Relaxed structures from a DFT study of these cases:
- an O vacancy with added S near the interface of amorphous HfO2 on amorphous In3GaZn2O8
- an O vacancy near the interface of amorphous HfO2 on amorphous In3GaZn2O8

They can include metastable forms and reference structures, such as a clean host or a free molecule. Learned potentials proposed many of the starting structures, and made any amorphous part.

A periodic cell (Ga10Hf40In30O159SZn20, charge +2), relaxed in r2SCAN:
260
Lattice="11 0 0 0 11 0 0 0 26.6804" pbc="T T T"
O 4.383 5.716 0.349
In 1.744 9.243 0.293
O 5.099 10.974 0.513
Ga 0.847 4.071 0.742
O 3.491 8.239 0.739
In 9.631 1.823 0.948
O 10.519 5.378 0.91
Zn 5.076 1.846 1.071
O 0.424 7.765 1.133
O 7.004 5.278 1.425
Zn 6.918 7.371 1.438
O 7.444 9.64 1.489
O 8.868 7.326 1.589
In 9.637 9.379 1.8
O 0.579 2.606 1.904
O 0.719 10.187 1.928
In 1.865 0.941 2.033
O 1.949 5.025 1.999
In 4.867 9.484 1.97
In 3.667 6.479 2.119
Zn 7.237 0.393 2.293
In 8.886 5.248 2.321
O 3.567 2.147 2.389
Ga 0.747 6.438 2.413
O 9.254 0.396 2.472
O 6.406 2.244 2.511
Zn 5.923 4.099 2.46
O 9.135 3.185 2.737
O 5.396 7.586 2.767
O 3.141 10.391 2.953
Zn 3.025 3.765 3.304
O 2.131 7.303 3.32
O 4.592 4.994 3.484
O 5.799 10.68 3.542
O 10.524 5.876 3.665
In 1.573 9.217 3.746
Zn 4.289 0.869 3.782
Zn 7.761 2.411 3.933
In 10.977 3.409 3.944
O 10.293 9.07 3.895
O 0.701 1.284 4.216
O 7.896 5.621 4.209
In 9.975 0.116 4.504
In 5.778 6.567 4.651
In 9.253 7.359 4.654
O 1.85 3.849 4.825
O 8.025 0.665 4.909
O 7.293 8.068 4.899
In 6.65 9.92 5.317
O 3.518 1.384 5.418
O 7.051 3.08 5.625
O 9.783 3.662 5.618
O 3.873 6.892 5.733
Ga 8.077 4.643 5.815
O 1.882 9.19 5.811
In 1.552 1.365 6.169
In 2.61 5.256 6.172
O 6.306 5.466 6.326
O 4.753 9.715 6.352
O 10.722 0.098 6.5
O 9.893 7.989 6.523
Ga 3.406 8.443 6.582
Ga 4.243 0.437 6.822
Zn 5.473 3.57 6.776
In 7.627 1.423 6.894
Zn 0.311 9.221 6.941
O 7.486 10.358 7.185
O 5.568 1.562 7.371
O 3.787 4.158 7.435
O 8.795 5.365 7.404
O 0.989 5.592 7.383
In 10.555 4.036 7.617
O 2.711 0.413 7.82
O 0.834 2.344 7.904
Ga 9.108 7.122 7.892
O 9.074 2.317 8.026
Zn 6.457 6.044 8.118
O 2.968 8.124 8.4
In 10.325 0.6 8.538
O 6.34 4.041 8.717
O 7.516 7.61 8.716
Zn 1.373 6.734 8.902
O 0.517 9.769 8.851
In 7.017 9.722 9.071
O 10.375 7.055 9.239
Zn 2.109 2.064 9.332
Zn 5.395 1.334 9.362
In 2.623 9.988 9.415
In 4.354 4.46 9.454
In 8.024 3.309 9.634
O 4.897 10.414 9.585
O 7.261 1.154 9.68
O 5.321 6.417 9.714
O 9.063 10.036 9.713
O 10.002 4.259 9.755
O 3.986 2.471 9.875
O 2.679 5.655 10.05
Ga 10.509 8.805 10.239
O 10.38 1.244 10.503
In 3.71 7.412 10.549
O 2.273 0.536 10.72
Ga 9.752 5.936 10.714
O 1.316 7.906 10.699
O 7.909 5.303 10.986
In 6.941 7.125 11.017
O 1.602 3 11.122
O 6.577 9.145 11.132
In 8.506 0.544 11.238
O 9.126 7.666 11.304
Ga 5.079 10.179 11.549
In 10.563 3.08 11.562
O 3.475 9.17 11.588
O 8.426 2.715 11.719
Zn 0.719 0.429 11.826
In 3.538 1.966 11.911
In 2.036 4.87 11.886
O 10.93 5.307 12.045
O 10.825 9.702 12.02
O 3.995 4.1 12.059
O 5.424 0.933 12.23
O 5.132 6.817 12.434
Zn 7.516 4.211 12.519
In 1.413 8.405 12.734
O 8.07 10.679 13.046
In 9.129 8.781 13.084
O 10.788 1.568 13.16
Ga 4.75 5.213 13.276
O 2.205 6.459 13.412
O 2.596 0.989 13.531
O 5.162 9.907 13.668
O 6.191 4.208 13.799
O 7.566 7.642 13.824
Zn 5.697 8.072 13.848
O 1.331 3.92 13.889
O 10.7 7.598 13.866
Hf 6.352 0.446 14.197
S 9.156 4.3 14.156
Hf 0.299 5.719 14.2
Zn 3.353 10.395 14.334
Hf 1.232 2.082 14.635
Zn 9.823 0.69 14.702
O 2.279 8.764 14.668
O 4.162 5.31 15.049
O 5.182 1.924 15.107
O 0.462 10.828 15.325
O 8.077 0.57 15.37
O 9.474 5.494 15.403
Zn 7.814 6.758 15.442
Hf 3.092 7.025 15.438
O 4.897 7.975 15.653
O 10.588 2.313 15.795
Hf 5.71 3.902 15.795
O 1.321 6.042 15.959
O 2.487 2.353 16.211
O 5.907 10.773 16.193
O 3.112 10.694 16.294
O 6.73 5.505 16.433
O 7.378 2.829 16.487
Hf 9.274 3.591 16.605
Hf 1.348 9.747 16.663
Hf 4.31 1.189 16.867
O 7.653 7.962 16.997
Hf 5.791 8.934 17.204
Hf 7.712 0.865 17.315
O 4.562 3.427 17.375
O 2.562 7.829 17.353
O 10.779 8.189 17.383
O 0.173 4.23 17.596
O 9.446 10.708 17.673
Hf 2.044 3.323 17.89
Hf 0.867 6.52 17.92
O 8.742 4.813 18.123
O 9.227 2.147 18.209
O 5.9 1.264 18.331
Hf 9.042 8.798 18.344
Hf 7.086 6.024 18.381
O 1.256 10.701 18.449
O 5.348 7.4 18.472
O 4.496 9.905 18.529
O 7.208 10.012 18.524
O 3.331 1.853 18.68
O 2.271 5.146 18.819
O 0.865 2.189 19.094
Hf 10.483 0.59 19.222
O 6.032 4.771 19.349
Hf 5.215 2.99 19.471
Hf 10.127 3.745 19.478
O 8.359 7.217 19.507
Hf 3.679 8.159 19.457
O 10.733 5.885 19.589
O 1.536 7.672 19.731
O 10.052 9.472 19.973
Hf 2.493 0.674 20.12
Hf 5.907 10.723 20.056
O 6.82 2.39 20.495
O 4.501 1.04 20.74
O 9.827 1.978 20.685
O 8.696 4.528 20.68
O 3.654 6.589 20.745
O 2.702 9.708 20.741
Hf 1.578 5.744 20.766
O 5.081 9.05 20.925
O 0.615 0.191 21.001
O 0.499 3.99 21.089
O 4.288 3.697 21.162
Hf 9.311 6.358 21.184
Hf 0.701 9.076 21.223
O 7.35 10.647 21.386
O 2.283 1.922 21.734
O 0.143 6.981 21.914
Hf 7.518 3.447 21.969
Hf 0.29 2.114 22.127
O 8.039 7.615 22.108
Hf 4.448 5.484 22.289
O 6.454 5.176 22.392
O 2.292 5.619 22.627
Hf 3.916 9.122 22.637
Hf 4.152 2.141 22.673
Hf 8.213 9.528 22.689
O 1.977 8.564 22.84
O 10.235 9.398 22.794
O 4.201 0.023 23.124
O 8.905 5.368 23.068
O 6.211 2.342 23.229
O 8.938 2.596 23.249
O 4.84 7.366 23.301
O 0.607 0.66 23.734
O 4.066 4.029 23.657
O 0.465 3.239 23.828
Hf 7.286 6.577 23.824
Hf 1.373 6.88 23.894
O 7.291 8.639 24.286
O 8.636 10.918 24.255
Hf 9.753 4.196 24.545
O 3.221 1.817 24.567
Hf 7.536 1.691 24.673
Hf 10.518 10.235 24.716
O 6.146 0.18 24.918
O 10.95 5.897 24.924
O 3.767 9.182 24.869
O 5.774 5.774 24.999
O 2.823 6.302 25.103
Hf 4.139 0.106 25.278
Hf 1.194 1.875 25.289
O 0.603 8.495 25.258
O 8.057 3.502 25.459
O 8.426 6.243 25.495
Hf 3.88 4.295 25.627
Hf 4.518 7.367 25.618
Hf 7.288 9.89 26.1
O 10.861 0.545 26.216
O 10.609 3.108 26.194
O 9.3 9.138 26.224
O 5.317 3.113 26.341
O 2.183 3.493 26.292
Zn 6.776 4.657 26.306
Hf 10.041 7.103 26.371
O 2.402 0.293 26.522
O 7.939 0.957 26.635
O 6.064 8.275 26.579

A periodic cell (Ga10Hf40In30O159SZn20), relaxed in r2SCAN:
260
Lattice="11 0 0 0 11 0 0 0 26.6804" pbc="T T T"
O 4.354 5.744 0.33
In 1.713 9.248 0.262
O 5.045 0.031 0.505
Ga 0.832 4.085 0.746
O 3.465 8.262 0.708
O 10.493 5.392 0.922
In 9.626 1.844 0.964
Zn 5.038 1.892 1.075
O 0.397 7.787 1.129
O 7.002 5.314 1.419
Zn 6.894 7.398 1.417
O 7.397 9.661 1.463
O 8.842 7.346 1.588
In 9.577 9.402 1.793
In 1.86 0.966 1.935
O 0.558 2.616 1.918
In 4.841 9.51 1.927
O 0.654 10.235 1.871
O 1.931 5.061 1.976
In 3.635 6.513 2.101
Zn 7.193 0.454 2.209
O 3.535 2.181 2.386
Zn 5.896 4.132 2.411
In 8.866 5.262 2.351
Ga 0.714 6.452 2.409
O 9.195 0.418 2.48
O 6.402 2.295 2.5
O 5.364 7.616 2.738
O 9.111 3.2 2.795
O 3.087 10.416 2.881
Zn 2.996 3.804 3.3
O 2.092 7.36 3.28
O 4.58 5.017 3.444
O 5.744 10.741 3.476
O 10.491 5.92 3.673
In 1.477 9.27 3.654
Zn 4.194 0.866 3.784
O 10.212 9.1 3.883
Zn 7.686 2.436 3.994
In 10.938 3.402 4.015
O 0.592 1.306 4.287
O 7.881 5.604 4.26
In 9.87 0.134 4.53
In 5.748 6.566 4.63
In 9.206 7.375 4.664
O 1.81 3.967 4.779
O 7.249 8.095 4.817
O 7.941 0.71 4.963
In 6.583 9.947 5.234
O 3.387 1.379 5.402
O 3.797 6.893 5.607
O 7.021 3.085 5.729
O 9.765 3.681 5.703
O 1.769 9.325 5.695
Ga 8.062 4.642 5.895
In 1.443 1.196 6.232
In 2.539 5.287 6.214
O 4.661 9.72 6.211
O 6.286 5.511 6.339
Ga 3.286 8.467 6.402
O 10.575 0.046 6.542
O 9.883 7.899 6.552
Ga 4.148 0.413 6.776
Zn 5.433 3.586 6.825
In 7.515 1.386 7.038
Zn 0.272 9.182 6.953
O 7.353 10.297 7.122
O 5.429 1.559 7.373
O 3.777 4.244 7.461
O 8.756 5.304 7.535
O 0.954 5.508 7.498
In 10.509 3.975 7.747
O 2.646 0.298 7.811
O 0.753 2.244 7.966
Ga 9.132 7.054 7.959
Zn 6.288 6.096 8.117
O 2.743 8.091 8.109
O 8.949 2.338 8.172
In 10.23 0.596 8.581
O 7.493 7.578 8.698
O 6.255 4.093 8.791
Zn 1.475 6.735 8.948
O 0.407 9.744 8.857
In 6.868 9.701 9.019
O 10.428 7.083 9.32
Zn 5.188 1.21 9.365
In 2.528 9.805 9.394
O 7.041 0.868 9.512
Zn 1.953 1.972 9.47
In 4.264 4.444 9.515
O 8.94 10.009 9.635
O 5.199 6.504 9.726
O 4.701 10.239 9.655
In 7.934 3.473 9.79
O 3.86 2.432 9.887
O 10.01 4.253 9.919
O 2.651 5.604 10.191
Ga 10.328 8.855 10.197
O 10.319 1.115 10.57
O 1.734 8.059 10.627
O 2.274 0.397 10.746
Ga 9.811 5.946 10.813
In 6.936 7.135 10.856
In 3.718 7.304 10.991
O 7.946 5.355 11.114
O 6.555 9.128 11.118
In 8.309 0.49 11.152
O 1.425 2.884 11.232
O 9.065 7.702 11.293
O 8.228 2.531 11.592
Ga 5.051 10.102 11.614
Zn 0.687 0.329 11.807
In 10.337 2.922 11.762
In 3.528 1.868 11.94
O 10.864 9.542 11.938
In 1.946 4.737 11.989
O 3.949 4.007 12.091
O 0.058 5.662 12.141
O 3.579 9.095 12.136
O 5.419 0.839 12.222
O 5.258 6.712 12.484
In 1.444 8.359 12.784
O 8.106 10.582 13.012
Zn 7.752 5.3 13.074
In 9.149 8.733 13.108
O 10.882 1.391 13.226
Ga 4.793 5.075 13.278
O 2.331 6.476 13.435
O 2.719 0.948 13.621
O 6.334 4.233 13.756
O 5.422 9.828 13.806
O 1.343 3.909 13.945
S 9.368 4.094 13.938
O 7.722 7.293 13.859
Zn 5.879 7.948 13.932
O 10.732 7.677 14.015
Hf 6.469 0.436 14.208
Hf 0.266 5.734 14.344
Zn 3.499 10.265 14.289
Hf 1.307 2.037 14.668
Zn 9.918 0.676 14.799
O 2.296 8.738 14.771
O 5.288 1.95 15.077
O 4.296 5.277 15.06
O 8.176 0.451 15.379
Hf 3.192 6.976 15.437
O 0.589 10.886 15.409
Zn 8.363 6.726 15.607
Hf 5.897 3.903 15.745
O 4.984 7.951 15.676
O 10.643 2.347 15.816
O 1.575 5.868 15.982
O 10.039 5.834 16.096
O 2.568 2.38 16.232
O 5.993 10.831 16.236
O 3.241 10.704 16.284
O 7.554 2.808 16.406
O 6.976 5.484 16.383
Hf 9.398 3.771 16.51
Hf 1.489 9.723 16.66
Hf 4.412 1.236 16.831
O 7.728 8.017 16.954
Hf 5.865 8.963 17.191
Hf 7.818 0.911 17.31
O 4.752 3.428 17.346
O 2.611 7.81 17.372
O 10.857 8.249 17.382
O 0.2 4.154 17.669
O 9.524 10.703 17.658
Hf 0.725 6.425 17.754
Hf 2.078 3.322 17.908
O 9.308 2.111 18.239
O 8.698 4.676 18.215
O 5.995 1.284 18.343
Hf 9.101 8.819 18.323
Hf 7.116 6.014 18.351
O 5.401 7.409 18.439
O 4.548 9.899 18.54
O 7.278 10.015 18.54
O 1.361 10.674 18.476
O 3.423 1.904 18.678
O 2.256 5.166 18.782
O 0.958 2.139 19.125
Hf 10.552 0.574 19.211
Hf 5.286 3.006 19.443
O 6.045 4.824 19.38
Hf 3.663 8.143 19.369
Hf 10.094 3.688 19.478
O 8.393 7.204 19.465
O 10.718 5.873 19.553
O 1.517 7.695 19.743
O 10.069 9.491 19.984
Hf 5.956 10.712 20.042
Hf 2.557 0.669 20.075
O 6.872 2.443 20.514
O 4.562 1.045 20.732
O 9.877 1.932 20.706
Hf 1.569 5.77 20.683
O 3.667 6.596 20.686
O 2.766 9.69 20.726
O 8.748 4.514 20.753
O 5.149 9.057 20.939
O 0.692 0.179 21.001
O 4.326 3.699 21.146
O 0.529 3.985 21.065
Hf 9.319 6.367 21.151
Hf 0.744 9.076 21.189
O 7.393 10.698 21.388
O 2.338 1.924 21.707
O 0.126 6.984 21.908
Hf 7.507 3.492 22.003
Hf 0.361 2.126 22.084
O 8.043 7.629 22.083
Hf 4.43 5.495 22.233
O 6.439 5.215 22.392
Hf 4.174 2.153 22.65
O 2.291 5.644 22.567
Hf 3.939 9.136 22.587
Hf 8.233 9.541 22.661
O 1.99 8.566 22.824
O 10.246 9.415 22.791
O 4.212 0.038 23.111
O 8.882 5.393 23.096
O 6.208 2.367 23.26
O 8.912 2.618 23.279
O 4.833 7.372 23.289
O 4.054 4.052 23.633
O 0.63 0.669 23.725
O 0.455 3.247 23.814
Hf 7.271 6.604 23.804
Hf 1.357 6.881 23.839
O 7.291 8.662 24.26
O 8.629 10.928 24.259
Hf 9.745 4.204 24.537
O 3.224 1.842 24.558
Hf 7.537 1.712 24.683
Hf 10.521 10.256 24.691
O 6.143 0.195 24.922
O 10.941 5.911 24.92
O 3.758 9.201 24.851
O 5.768 5.793 24.997
O 2.808 6.305 25.065
O 0.59 8.507 25.238
Hf 4.131 0.122 25.253
Hf 1.184 1.901 25.27
O 8.065 3.516 25.494
O 8.398 6.284 25.503
Hf 3.867 4.316 25.602
Hf 4.493 7.381 25.583
Hf 7.291 9.891 26.063
O 10.838 0.586 26.194
O 10.609 3.134 26.198
O 9.296 9.155 26.219
O 5.311 3.157 26.35
O 2.181 3.503 26.298
Zn 6.78 4.698 26.294
Hf 10.026 7.113 26.364
O 2.374 0.305 26.491
O 6.041 8.3 26.546
O 7.928 0.971 26.652

A periodic cell (Ga10Hf40In30O159SZn20, charge +4, net moment 2 μB), relaxed in r2SCAN:
260
Lattice="11 0 0 0 11 0 0 0 26.6804" pbc="T T T"
In 1.745 9.255 0.309
O 4.378 5.719 0.363
O 5.112 10.967 0.516
Ga 0.85 4.083 0.749
O 3.49 8.243 0.752
O 10.521 5.387 0.917
In 9.636 1.829 0.957
Zn 5.092 1.846 1.064
O 0.425 7.776 1.15
O 6.998 5.281 1.444
Zn 6.925 7.377 1.45
O 7.446 9.641 1.506
O 8.874 7.333 1.618
In 9.647 9.382 1.815
O 0.582 2.614 1.907
O 0.73 10.193 1.948
In 1.869 0.948 2.049
O 1.949 5.025 2.019
In 4.872 9.484 1.983
In 3.67 6.48 2.136
Zn 7.247 0.388 2.317
In 8.887 5.25 2.322
O 3.573 2.154 2.378
Ga 0.75 6.445 2.424
O 9.264 0.397 2.478
O 6.389 2.231 2.535
Zn 5.919 4.091 2.469
O 9.134 3.186 2.734
O 5.401 7.587 2.781
O 3.155 10.4 2.964
Zn 3.023 3.763 3.3
O 2.137 7.298 3.344
O 4.591 4.988 3.501
O 5.81 10.669 3.561
O 10.536 5.858 3.677
Zn 4.322 0.893 3.758
In 1.598 9.219 3.76
Zn 7.774 2.403 3.924
In 10.98 3.42 3.928
O 10.315 9.067 3.913
O 0.716 1.292 4.211
O 7.911 5.616 4.217
In 10.002 0.115 4.5
In 5.798 6.553 4.644
In 9.271 7.356 4.655
O 1.857 3.802 4.85
O 8.047 0.651 4.902
O 7.31 8.046 4.94
In 6.668 9.902 5.316
O 3.552 1.384 5.408
O 7.066 3.066 5.619
O 9.796 3.649 5.617
Ga 8.089 4.63 5.81
O 3.901 6.871 5.757
O 1.919 9.176 5.831
In 1.587 1.421 6.143
In 2.624 5.249 6.143
O 6.309 5.436 6.317
O 4.784 9.693 6.4
O 10.777 0.088 6.493
O 9.92 7.964 6.54
Ga 3.432 8.418 6.598
Zn 5.476 3.55 6.746
Ga 4.269 0.428 6.798
In 7.653 1.413 6.867
Zn 0.338 9.201 6.935
O 7.527 10.35 7.178
O 5.596 1.548 7.369
O 3.776 4.114 7.412
O 8.797 5.332 7.422
O 1.027 5.562 7.399
In 10.579 4.023 7.591
O 2.756 0.454 7.834
O 0.855 2.335 7.921
Ga 9.126 7.089 7.894
O 9.099 2.295 8.022
Zn 6.454 6.038 8.089
O 2.982 8.091 8.431
In 10.365 0.581 8.5
O 6.337 4.041 8.714
O 7.525 7.585 8.722
Zn 1.393 6.67 8.928
O 0.569 9.753 8.873
In 7.034 9.704 9.042
O 10.393 7.012 9.246
Zn 5.415 1.331 9.338
Zn 2.191 2.054 9.292
In 4.338 4.474 9.398
In 2.692 9.992 9.379
In 8.029 3.295 9.584
O 4.938 10.403 9.601
O 7.279 1.14 9.683
O 5.298 6.42 9.686
O 9.095 9.993 9.69
O 10.027 4.246 9.75
O 4.036 2.494 9.905
O 2.676 5.589 10.159
Ga 10.543 8.761 10.21
O 10.399 1.197 10.484
In 3.682 7.383 10.566
O 2.346 0.536 10.713
Ga 9.761 5.893 10.736
O 1.298 7.816 10.741
In 6.931 7.112 10.946
O 7.912 5.277 10.991
In 8.517 0.464 11.195
O 1.647 2.982 11.173
O 6.657 9.164 11.156
O 9.123 7.616 11.268
In 10.605 3.048 11.463
Ga 5.115 10.155 11.55
O 3.492 9.159 11.587
Zn 0.746 0.338 11.689
O 8.456 2.675 11.687
In 3.598 1.958 11.911
In 2.032 4.823 12.032
O 10.831 9.66 12.03
O 10.776 5.19 12.198
O 5.479 0.922 12.253
O 3.995 4.046 12.257
O 5.167 6.83 12.415
Zn 7.544 4.146 12.467
In 1.401 8.344 12.748
In 9.113 8.65 13.037
O 10.8 1.424 13.132
O 8.231 10.657 13.092
Ga 4.864 5.241 13.289
O 2.648 0.984 13.55
O 2.205 6.426 13.475
O 5.199 9.905 13.66
O 6.408 4.37 13.859
O 7.565 7.633 13.898
O 10.703 7.57 13.898
Zn 5.717 8.058 13.871
O 1.148 3.823 13.975
S 9.181 2.719 14.127
Hf 6.334 0.473 14.236
Hf 0.199 5.668 14.325
Zn 9.738 0.154 14.437
Zn 3.409 10.332 14.356
Hf 1.273 1.906 14.617
O 2.222 8.797 14.669
O 5.164 1.982 15.081
O 4.258 5.364 15.066
O 9.486 5.379 15.325
O 0.4 0.039 15.408
O 8.089 0.514 15.397
O 10.108 2.622 15.377
Hf 3.054 7.037 15.425
Zn 7.992 6.699 15.452
O 4.844 8.019 15.644
Hf 5.687 3.925 15.798
O 1.336 6.025 16.011
O 2.355 2.374 16.225
O 5.827 10.809 16.162
O 3.049 10.766 16.27
O 7.336 2.8 16.447
O 6.98 5.346 16.507
Hf 8.963 3.978 16.747
Hf 1.334 9.781 16.718
Hf 4.299 1.226 16.895
O 7.609 7.932 17.008
Hf 5.767 8.979 17.183
Hf 7.754 0.924 17.344
O 4.543 3.432 17.346
O 2.492 7.936 17.32
O 10.736 8.238 17.365
O 0.045 4.155 17.55
O 9.455 10.735 17.7
Hf 1.96 3.355 17.905
Hf 0.847 6.602 17.95
O 9.201 2.211 18.165
O 5.899 1.295 18.324
O 8.678 4.912 18.372
Hf 6.981 6.15 18.441
O 5.29 7.437 18.439
Hf 9 8.828 18.364
O 4.479 9.949 18.502
O 7.192 10.042 18.486
O 1.259 10.707 18.467
O 3.304 1.89 18.675
O 2.214 5.172 18.79
O 0.842 2.186 19.104
Hf 10.466 0.594 19.269
O 5.956 4.827 19.338
Hf 5.191 3.022 19.492
Hf 10.13 3.735 19.526
Hf 3.651 8.214 19.494
O 10.727 5.907 19.587
O 8.303 7.27 19.55
O 1.528 7.706 19.723
O 10.046 9.485 19.972
Hf 2.489 0.71 20.146
Hf 5.895 10.748 20.055
O 6.811 2.452 20.487
O 4.497 1.066 20.735
O 9.813 1.975 20.692
O 3.639 6.607 20.729
O 8.757 4.512 20.789
Hf 1.567 5.762 20.78
O 2.689 9.738 20.753
O 5.06 9.073 20.908
O 0.605 0.202 21.017
O 0.528 3.987 21.08
O 4.266 3.717 21.171
Hf 9.295 6.379 21.223
Hf 0.685 9.097 21.26
O 7.352 10.658 21.356
O 2.272 1.93 21.757
O 0.136 6.997 21.91
Hf 7.494 3.469 22.005
O 8.029 7.645 22.131
Hf 0.275 2.119 22.168
Hf 4.439 5.513 22.304
O 6.447 5.205 22.395
O 2.285 5.648 22.632
Hf 4.146 2.164 22.698
Hf 3.909 9.14 22.664
Hf 8.199 9.56 22.704
O 1.972 8.579 22.847
O 10.224 9.416 22.802
O 4.202 0.042 23.128
O 8.9 5.422 23.116
O 6.203 2.35 23.24
O 8.945 2.62 23.258
O 4.837 7.386 23.296
O 0.599 0.677 23.748
O 4.063 4.051 23.662
O 0.475 3.259 23.837
Hf 7.278 6.61 23.854
Hf 1.371 6.896 23.924
O 7.279 8.671 24.298
O 8.637 10.947 24.259
O 3.226 1.836 24.58
Hf 9.757 4.207 24.559
Hf 7.532 1.707 24.7
Hf 10.508 10.248 24.742
O 6.146 0.198 24.927
O 10.943 5.914 24.939
O 3.768 9.194 24.873
O 5.76 5.787 25.007
O 2.821 6.314 25.114
Hf 4.141 0.119 25.29
Hf 1.2 1.885 25.311
O 0.603 8.511 25.269
O 8.057 3.525 25.466
O 8.402 6.281 25.536
Hf 3.889 4.3 25.64
Hf 4.511 7.378 25.644
Hf 7.277 9.905 26.123
O 10.867 0.551 26.234
O 10.61 3.113 26.199
O 9.294 9.154 26.236
O 5.332 3.115 26.337
O 2.186 3.507 26.3
Zn 6.781 4.683 26.317
Hf 10.035 7.115 26.39
O 2.407 0.306 26.529
O 7.937 0.972 26.648
O 6.064 8.278 26.593
